Relaxed surfaces of Ca6PbAu2Sb3Cs2 (P4mm)

Miller indices refer to the conventional cell with roughly a = 5.3 Å, c = 16.6 Å. A slab's termination, or an adsorbate's site, needn't be the most stable one. Unless it was free, the lattice is the bulk crystal's, which may come from another functional.

A (001) slab (2 Au, 6 Ca, 2 Cs, 1 Pb and 3 Sb atoms), relaxed in r2SCAN+rVV10 with the first 6 atoms held:
14
Lattice="5.2662 0 0 0 5.2662 0 0 0 30.5733" pbc="T T F"
Sb 2.633 2.633 13.32
Au 0 0 13.556
Ca 2.633 0 15.273
Ca 0 2.633 15.273
Pb 0 0 17.238
Au 2.633 2.633 17.154
Cs 2.633 2.633 8.209
Sb 0 0 9.773
Ca 2.633 0 11.581
Ca 0 2.633 11.581
Ca 2.633 0 19.054
Ca 0 2.633 19.054
Sb 2.633 2.633 20.836
Cs 0 0 22.396

A (101) slab (6 Au, 18 Ca, 6 Cs, 3 Pb and 9 Sb atoms), relaxed in r2SCAN+rVV10 with the first 17 atoms held:
42
Lattice="5.2662 0 0 0 17.3841 0 0 0 31.1904" pbc="T T F"
Ca 2.633 9.902 12.963
Ca 0 1.983 13.209
Sb 2.633 3.647 13.737
Cs 0 13.081 13.973
Ca 0 5.507 14.329
Au 2.633 7.3 14.899
Sb 0 16.864 15.176
Ca 0 9.104 15.472
Ca 2.633 1.186 15.718
Sb 2.633 10.802 16.012
Au 0 3.073 16.318
Ca 2.633 4.71 16.838
Cs 2.633 14.546 17.202
Pb 0 6.582 17.434
Ca 2.633 8.307 17.982
Ca 0 0.388 18.228
Sb 2.633 2.051 18.756
Ca 0 3.484 8.401
Sb 2.633 5.168 8.566
Cs 0 14.693 9.003
Ca 0 6.946 9.355
Sb 0 0.97 10.217
Au 2.633 8.708 10.275
Ca 0 10.688 10.352
Ca 2.633 2.667 10.659
Sb 2.633 12.348 10.853
Au 0 4.554 11.32
Ca 2.633 6.178 11.786
Cs 2.633 16.107 12.238
Pb 0 8.161 12.37
Cs 0 11.515 18.938
Ca 0 3.975 19.337
Au 2.633 5.759 19.896
Sb 0 15.299 20.283
Ca 0 7.62 20.532
Ca 2.633 16.963 20.801
Au 0 1.532 21.028
Sb 2.633 9.288 20.968
Ca 2.633 3.25 21.78
Cs 2.633 12.933 22.141
Pb 0 5.016 22.587
Ca 2.633 6.804 22.829

A (113) slab (8 Au, 24 Ca, 8 Cs, 4 Pb and 12 Sb atoms), relaxed in r2SCAN+rVV10 with the first 22 atoms held:
56
Lattice="7.4476 0 0 3.7238 19.9818 0 0 0 28.7305" pbc="T T F"
Cs 7.448 8.605 12.147
Au 7.448 2.188 12.311
Pb 3.724 2.257 12.357
Ca 5.586 19.568 12.802
Ca 9.309 19.568 12.802
Sb 7.448 16.909 13.255
Au 3.724 17.104 13.386
Cs 3.724 10.573 13.474
Ca 5.586 14.421 13.823
Ca 9.309 14.421 13.823
Sb 7.448 5.234 14.365
Sb 7.448 11.896 14.366
Ca 1.862 2.716 14.913
Ca 5.586 2.716 14.913
Cs 3.724 6.523 15.234
Au 3.724 0.106 15.398
Pb 7.448 0.175 15.445
Ca 5.586 17.487 15.89
Ca 9.309 17.487 15.89
Sb 3.724 14.827 16.342
Au 7.448 15.022 16.474
Cs 7.448 8.491 16.561
Sb 7.448 9.094 8.352
Cs 3.724 10.615 8.556
Ca 1.802 6.683 8.749
Ca 5.646 6.683 8.749
Pb 7.448 4.046 9.209
Au 3.724 4.092 9.597
Ca 1.865 1.571 9.761
Ca 5.583 1.571 9.761
Sb 3.724 19.081 10.062
Cs 7.448 12.427 10.329
Au 7.448 19.123 10.512
Ca 5.46 16.681 10.795
Ca 9.435 16.681 10.795
Sb 3.724 7.224 11.164
Sb 3.724 14.039 11.192
Ca 1.815 4.773 11.852
Ca 5.633 4.773 11.852
Ca 5.626 12.345 16.896
Ca 9.269 12.345 16.896
Sb 3.724 3.081 17.523
Sb 3.724 9.885 17.553
Ca 1.982 0.461 17.933
Ca 5.466 0.461 17.933
Au 3.724 17.951 18.188
Cs 7.448 4.65 18.396
Pb 7.448 17.957 18.796
Ca 5.564 15.345 18.972
Ca 9.331 15.345 18.972
Au 3.724 12.893 19.194
Sb 7.448 12.893 19.451
Ca 5.643 10.439 20.002
Ca 9.252 10.439 20.002
Cs 3.724 6.497 20.101
Sb 7.448 8.019 20.352

A (201) slab (8 Au, 24 Ca, 8 Cs, 4 Pb and 12 Sb atoms), relaxed in r2SCAN+rVV10 with the first 20 atoms held:
56
Lattice="5.2662 0 0 0 33.5505 0 0 0 26.7819" pbc="T T F"
Pb 0 9.301 11.679
Au 2.633 25.994 11.666
Ca 2.633 11.088 11.963
Ca 0 27.863 11.963
Sb 2.633 29.623 12.243
Cs 0 14.383 12.487
Cs 2.633 33.503 12.86
Sb 0 18.303 13.11
Ca 0 3.295 13.391
Ca 2.633 20.071 13.391
Sb 2.633 5.019 13.665
Au 0 22.027 13.702
Ca 0 6.947 13.971
Ca 2.633 23.722 13.971
Au 2.633 8.805 14.267
Pb 0 25.663 14.28
Ca 0 10.675 14.564
Ca 2.633 27.45 14.564
Sb 2.633 12.434 14.843
Cs 0 30.745 15.087
Sb 2.633 5.812 8.317
Ca 0 4.12 8.386
Au 0 22.841 8.828
Ca 2.633 24.324 8.771
Ca 0 7.688 8.857
Pb 0 26.394 8.933
Ca 0 11.651 9.254
Au 2.633 9.573 9.528
Ca 2.633 28.001 9.494
Sb 2.633 13.194 9.726
Cs 0 31.668 9.956
Cs 2.633 16.929 10.225
Sb 0 1.894 10.553
Ca 2.633 3.631 10.75
Ca 0 20.649 10.894
Au 0 5.582 11.114
Sb 2.633 22.195 11.109
Ca 2.633 7.244 11.354
Ca 0 24.171 11.409
Cs 2.633 16.331 15.347
Sb 0 1.127 15.786
Ca 0 19.688 15.94
Au 0 4.785 16.014
Ca 2.633 2.827 16.054
Ca 2.633 6.562 16.51
Sb 2.633 21.373 16.479
Ca 0 23.293 16.505
Au 2.633 25.316 16.47
Ca 2.633 10.138 16.967
Pb 0 8.44 17.052
Ca 0 27.168 17.317
Sb 2.633 28.767 17.35
Cs 0 13.761 17.681
Cs 2.633 32.553 18.017
Sb 0 17.478 18.075
Ca 2.633 18.9 18.587

A (102) slab (6 Au, 18 Ca, 6 Cs, 3 Pb and 9 Sb atoms), relaxed in r2SCAN+rVV10 with the first 21 atoms held:
42
Lattice="5.2662 0 0 0 19.6318 0 0 0 31.4991" pbc="T T F"
Ca 0 19.269 12.634
Sb 2.633 10.272 13.154
Pb 0 5.829 13.45
Sb 2.633 1.11 13.57
Sb 0 16.346 13.896
Ca 2.633 7.356 14.421
Ca 0 2.758 14.618
Ca 2.633 17.857 14.856
Cs 2.633 13.587 15.262
Au 2.633 4.346 15.627
Au 0 19.528 15.919
Cs 0 10.171 16.211
Ca 0 5.943 16.643
Ca 2.633 1.345 16.84
Ca 0 16.444 17.078
Sb 2.633 7.446 17.599
Pb 0 3.003 17.894
Sb 2.633 17.917 18.015
Sb 0 13.52 18.34
Ca 2.633 4.53 18.865
Ca 0 19.564 19.062
Ca 0 2.414 8.315
Sb 2.633 4.001 8.966
Sb 0 19.213 9.52
Ca 0 5.441 10.223
Ca 2.633 1.075 10.354
Cs 2.633 16.607 10.574
Au 0 2.568 11.437
Au 2.633 6.895 11.516
Cs 0 12.845 12.009
Ca 0 8.757 12.154
Ca 2.633 4.078 12.366
Ca 2.633 15.022 19.322
Cs 2.633 10.912 19.454
Au 2.633 1.619 20.096
Au 0 16.792 20.081
Cs 0 7.119 20.915
Ca 0 3.04 21.14
Ca 2.633 18.272 21.233
Sb 2.633 4.498 21.962
Pb 0 0.032 22.502
Ca 2.633 1.699 23.232

A (201) slab (8 Au, 24 Ca, 8 Cs, 4 Pb and 12 Sb atoms), relaxed in r2SCAN+rVV10 with the first 20 atoms held:
56
Lattice="5.2662 0 0 0 33.5505 0 0 0 26.7819" pbc="T T F"
Cs 2.633 33.503 11.687
Sb 0 18.303 11.937
Ca 0 3.295 12.218
Ca 2.633 20.071 12.218
Sb 2.633 5.019 12.492
Au 0 22.027 12.529
Ca 0 6.947 12.798
Ca 2.633 23.722 12.798
Au 2.633 8.805 13.094
Pb 0 25.663 13.107
Ca 0 10.675 13.391
Ca 2.633 27.45 13.391
Sb 2.633 12.434 13.671
Cs 0 30.745 13.915
Cs 2.633 16.314 14.287
Sb 0 1.114 14.538
Ca 2.633 2.882 14.819
Ca 0 19.657 14.819
Au 0 4.838 15.129
Sb 2.633 21.381 15.093
Ca 0 11.803 8.199
Sb 2.633 13.266 8.644
Cs 0 31.658 8.713
Cs 2.633 16.96 9.096
Sb 0 1.851 9.518
Ca 2.633 3.487 9.476
Sb 2.633 22.213 9.703
Ca 0 20.634 9.875
Au 0 5.477 10.187
Ca 2.633 7.346 10.242
Ca 0 24.107 10.255
Pb 0 9.293 10.445
Ca 0 27.89 10.706
Ca 2.633 11.088 10.814
Au 2.633 25.953 10.872
Sb 2.633 29.58 10.953
Cs 0 14.381 11.408
Ca 2.633 6.465 15.274
Ca 0 23.353 15.415
Ca 2.633 10.201 15.753
Au 2.633 25.16 15.791
Ca 0 27.13 16.032
Sb 2.633 28.854 16.222
Pb 0 8.616 16.305
Cs 0 13.745 16.642
Cs 2.633 32.536 16.82
Sb 0 17.502 16.997
Ca 0 2.696 17.224
Au 0 21.127 17.422
Ca 2.633 19.053 17.503
Au 2.633 7.992 17.617
Sb 2.633 4.183 17.897
Ca 2.633 22.921 17.942
Ca 0 6.053 18.009
Pb 0 24.852 18.438
Ca 2.633 26.66 18.435

A (201) slab (8 Au, 24 Ca, 8 Cs, 4 Pb and 12 Sb atoms), relaxed in r2SCAN+rVV10 with the first 23 atoms held:
56
Lattice="5.2662 0 0 0 33.5505 0 0 0 26.5315" pbc="T T F"
Sb 2.633 5.846 11.345
Au 0 22.853 11.382
Ca 0 7.774 11.652
Ca 2.633 24.549 11.652
Au 2.633 9.632 11.947
Pb 0 26.49 11.96
Ca 0 11.501 12.244
Ca 2.633 28.277 12.244
Sb 2.633 13.261 12.524
Cs 0 31.571 12.768
Cs 2.633 17.141 13.141
Sb 0 1.941 13.391
Ca 2.633 3.709 13.672
Ca 0 20.484 13.672
Sb 2.633 22.207 13.946
Au 0 5.665 13.983
Ca 2.633 7.36 14.252
Ca 0 24.136 14.252
Au 2.633 25.994 14.548
Pb 0 9.301 14.561
Ca 2.633 11.088 14.845
Ca 0 27.863 14.845
Sb 2.633 29.623 15.124
Sb 0 3.437 8.107
Ca 2.633 4.784 8.228
Sb 2.633 23.04 8.608
Ca 0 21.345 8.676
Au 0 6.339 8.999
Pb 0 10.029 9.011
Ca 0 24.916 9.114
Ca 2.633 8.237 9.175
Cs 2.633 0.623 9.364
Ca 0 28.84 9.528
Ca 2.633 11.645 9.777
Au 2.633 26.841 9.77
Sb 2.633 30.371 10.01
Cs 0 15.362 10.232
Sb 0 19.109 10.832
Ca 2.633 20.87 11.034
Ca 0 4.094 11.119
Cs 2.633 33.534 15.241
Cs 0 14.382 15.359
Ca 0 3.532 16.081
Sb 0 18.331 16.065
Ca 2.633 20.024 16.342
Au 0 21.976 16.306
Sb 2.633 4.96 16.717
Ca 0 7.004 16.815
Au 2.633 8.916 16.794
Ca 2.633 23.751 16.802
Ca 2.633 27.262 17.248
Pb 0 25.641 17.39
Ca 0 10.827 17.602
Sb 2.633 12.457 17.599
Cs 0 30.562 17.802
Cs 2.633 16.205 18.304

A (110) slab (6 Au, 18 Ca, 6 Cs, 3 Pb and 9 Sb atoms), relaxed in r2SCAN+rVV10:
42
Lattice="7.4476 0 0 0 16.5673 0 0 0 27.5513" pbc="T T F"
Ca 6.539 11.808 8.514
Ca 1.485 8.577 8.591
Ca 2.739 5.039 8.784
Au 4.055 7.501 9.56
Cs 7.17 1.35 9.725
Pb 3.904 10.372 9.687
Cs 3.52 15.282 9.828
Sb 7.433 6.23 9.953
Sb 3.444 2.551 10.209
Sb 7.282 14.084 10.218
Au 7.331 9.959 10.588
Ca 5.403 4.471 11.721
Ca 1.773 12.024 11.713
Ca 1.612 4.344 12.008
Ca 1.947 8.12 11.973
Ca 5.571 8.136 12.022
Ca 5.511 12.099 11.959
Cs 3.574 0.995 13.776
Sb 7.11 2.736 13.776
Sb 3.652 6.113 13.776
Au 7.374 6.361 13.776
Pb 0.031 10.225 13.776
Au 3.603 10.194 13.776
Sb 3.533 13.653 13.776
Cs 7.365 15.478 13.776
Ca 1.612 4.344 15.544
Ca 5.571 8.136 15.529
Ca 1.947 8.12 15.578
Ca 5.511 12.099 15.593
Ca 5.403 4.471 15.831
Ca 1.773 12.024 15.839
Au 7.331 9.959 16.963
Sb 3.444 2.551 17.342
Sb 7.282 14.084 17.334
Sb 7.433 6.23 17.598
Cs 3.52 15.282 17.723
Cs 7.17 1.35 17.827
Pb 3.904 10.372 17.864
Au 4.055 7.501 17.992
Ca 2.739 5.039 18.768
Ca 1.485 8.577 18.961
Ca 6.539 11.808 19.037

A (314) slab (14 Au, 42 Ca, 14 Cs, 7 Pb and 21 Sb atoms), relaxed in r2SCAN+rVV10 with the first 36 atoms held:
98
Lattice="16.6532 0 0 -3.3306 17.8563 0 0 0 27.0878" pbc="T T F"
Ca -0.833 12.961 11.417
Ca 7.494 12.961 11.417
Au 4.996 14.864 11.549
Sb 13.323 15.083 11.462
Ca 2.498 17.012 11.583
Ca 10.825 17.012 11.583
Sb 3.331 1.128 11.688
Cs 14.988 5.432 11.752
Cs 6.661 3.229 12.638
Sb 1.665 7.495 12.717
Ca -0.833 9.459 12.825
Ca 7.494 9.459 12.825
Pb 4.996 11.448 12.923
Au 13.323 11.526 12.892
Ca 2.498 13.582 12.962
Ca 10.825 13.582 12.962
Sb 8.327 15.704 13.007
Au 0 15.486 13.094
Ca -2.498 17.634 13.128
Ca 5.829 17.634 13.128
Sb 14.988 1.749 13.233
Cs 9.992 6.053 13.297
Cs 1.665 3.85 14.183
Sb 13.323 8.116 14.262
Ca 2.498 10.08 14.37
Ca 10.825 10.08 14.37
Au 8.327 12.147 14.437
Pb 0 12.069 14.468
Ca -2.498 14.203 14.507
Ca 5.829 14.203 14.507
Au 11.657 16.107 14.64
Sb 3.331 16.325 14.552
Ca 4.163 0.399 14.673
Ca 12.49 0.399 14.673
Sb 9.992 2.37 14.778
Cs 4.996 6.674 14.842
Ca 13.25 8.216 7.866
Pb 2.947 9.787 8.146
Ca 5.759 8.6 8.186
Ca 0.582 11.902 8.26
Ca 8.881 11.868 8.362
Sb 6.666 13.941 8.35
Cs 8.766 3.985 8.472
Ca 12.092 15.557 8.472
Au 11.241 10.074 8.62
Au -1.888 13.883 8.65
Sb 13.659 0.092 8.701
Ca 4.313 15.824 8.72
Cs -0.125 2.139 9.647
Sb 11.73 6.288 9.637
Ca 9.249 8.194 9.667
Pb -1.772 10.237 9.671
Ca 4.345 12.292 9.699
Ca 7.738 16.51 9.701
Ca 0.775 8.465 9.83
Sb 1.707 14.406 9.793
Ca 12.505 12.348 9.98
Au 10.023 14.094 9.983
Au 6.909 10.365 10.101
Ca -0.738 16.292 10.129
Sb 8.4 0.55 10.211
Cs 3.508 4.815 10.205
Sb 6.623 6.885 10.761
Cs 11.795 2.609 10.992
Au 1.879 11.039 11.008
Ca 4.089 8.884 11.211
Ca 12.491 8.854 11.324
Pb 9.935 10.831 11.413
Ca 14.049 10.742 15.745
Au 3.468 12.935 15.836
Cs 13.498 4.317 15.888
Sb 8.323 8.691 15.873
Ca 0.794 14.958 15.981
Ca 5.597 10.569 16.112
Ca 9.091 14.872 16.051
Sb -1.691 16.925 16.167
Ca 7.493 0.915 16.283
Ca 15.85 1.133 16.281
Pb 11.497 12.591 16.307
Sb 5.075 2.893 16.39
Cs -0.009 7.163 16.388
Au 6.289 16.245 16.87
Au -1.13 12.892 16.991
Cs 8.118 5.032 17.18
Sb 3.146 9.025 17.218
Ca 8.742 11.435 17.25
Ca 1.527 11.531 17.515
Au 1.687 17.451 17.469
Ca 10.817 0.861 17.608
Ca 12.554 15.38 17.596
Sb 10.161 17.427 17.576
Sb 0.324 3.604 17.71
Pb 6.178 13.402 17.698
Ca 3.771 15.381 17.732
Ca 2.629 1.614 17.837
Cs 11.735 8.716 18.136
Sb 13.502 12.416 18.617
Cs 3.242 5.664 18.976

A (100) slab (4 Au, 12 Ca, 4 Cs, 2 Pb and 6 Sb atoms), relaxed in r2SCAN+rVV10 with the first 14 atoms held:
28
Lattice="5.2662 0 0 0 16.5673 0 0 0 24.2793" pbc="T T F"
Cs 2.633 1.207 10.823
Ca 0 4.592 10.823
Sb 2.633 6.337 10.823
Ca 0 8.29 10.823
Au 2.633 10.171 10.823
Ca 0 12.064 10.823
Sb 2.633 13.846 10.823
Sb 0 2.802 13.456
Ca 2.633 4.592 13.456
Au 0 6.573 13.456
Ca 2.633 8.29 13.456
Pb 0 10.255 13.456
Ca 2.633 12.064 13.456
Cs 0 15.4 13.456
Pb 0 10.217 8.006
Ca 2.633 4.404 8.074
Ca 2.633 8.261 8.249
Cs 0 15.591 8.203
Sb 0 2.808 8.333
Ca 2.633 11.883 8.364
Au 0 6.424 8.473
Au 2.633 10.24 15.691
Ca 0 4.797 15.858
Ca 0 8.309 16.031
Sb 2.633 13.815 15.986
Cs 2.633 1.017 16.067
Ca 0 12.22 16.227
Sb 2.633 6.334 16.264

A (215) slab (12 Au, 36 Ca, 12 Cs, 6 Pb and 18 Sb atoms), relaxed in r2SCAN+rVV10 with the first 31 atoms held:
84
Lattice="11.7756 0 0 0 20.3259 0 0 0 27.4275" pbc="T T F"
Ca 9.42 11.175 11.559
Ca 3.533 0.35 12.029
Sb 5.888 18.571 12.08
Ca 8.243 16.298 12.252
Au 10.598 14.082 12.382
Cs 0 7.773 12.532
Ca 1.178 11.857 12.519
Sb 3.533 9.723 12.591
Sb 4.71 3.174 12.912
Cs 8.243 5.156 12.947
Ca 7.065 1.032 12.989
Ca 0 16.98 13.212
Au 9.42 19.062 13.177
Pb 2.355 14.696 13.39
Ca 4.71 12.539 13.479
Ca 10.598 1.715 13.949
Sb 1.178 19.936 14
Ca 3.533 17.662 14.171
Au 5.888 15.447 14.302
Ca 8.243 13.221 14.438
Cs 7.065 9.138 14.452
Sb 10.598 11.087 14.511
Sb 0 4.538 14.831
Ca 2.355 2.397 14.909
Cs 3.533 6.521 14.867
Au 4.71 0.1 15.096
Ca 7.065 18.344 15.131
Pb 9.42 16.061 15.31
Ca 0 13.904 15.398
Sb 8.243 0.974 15.92
Ca 5.888 3.079 15.868
Sb 3.502 15.879 8.171
Ca 1.35 18.035 8.2
Ca 5.619 13.721 8.546
Cs 9.757 5.189 8.602
Ca 10.387 9.311 8.629
Sb 1.013 7.38 8.866
Au 8.19 11.841 8.955
Sb 2.519 0.441 9.077
Cs 5.732 2.593 9.213
Ca 4.664 18.493 9.181
Ca 9.359 14.522 9.38
Pb 11.519 12.237 9.47
Ca 2.18 10.095 9.622
Au 6.934 16.412 9.557
Sb 10.807 17.203 10.069
Ca 1.316 14.866 10.229
Ca 8.433 19.151 10.256
Cs 4.497 6.594 10.542
Sb 8.133 8.395 10.557
Ca 5.9 10.53 10.576
Au 3.684 12.719 10.673
Cs 1.228 3.82 10.824
Sb 9.355 1.79 10.921
Ca 0.049 20.069 10.978
Au 2.264 17.755 11.241
Ca 4.608 15.684 11.346
Pb 7.033 13.45 11.486
Ca 10.666 19.032 16.02
Ca 3.487 14.582 16.444
Cs 2.317 10.488 16.543
Sb 5.943 12.502 16.486
Au 1.293 17.1 16.637
Au 11.598 1.675 16.836
Ca 9.375 3.815 16.832
Sb 7.125 5.897 16.82
Cs 10.811 7.724 16.839
Ca 6.854 15.443 17.196
Ca 2.237 19.927 17.207
Pb 4.488 17.539 17.442
Ca 1.335 4.256 17.826
Au 8.493 18.153 17.831
Sb 3.705 2.271 17.911
Ca 5.945 0.03 17.995
Cs 9.568 11.683 18.202
Ca 10.639 15.946 18.224
Sb 1.063 13.791 18.338
Sb 2.507 6.961 18.524
Au 7.294 2.657 18.682
Ca 9.566 0.662 18.818
Ca 4.894 5.024 18.814
Cs 5.519 9.164 18.784
Pb 11.662 18.667 19.179
Ca 2.207 16.461 19.38
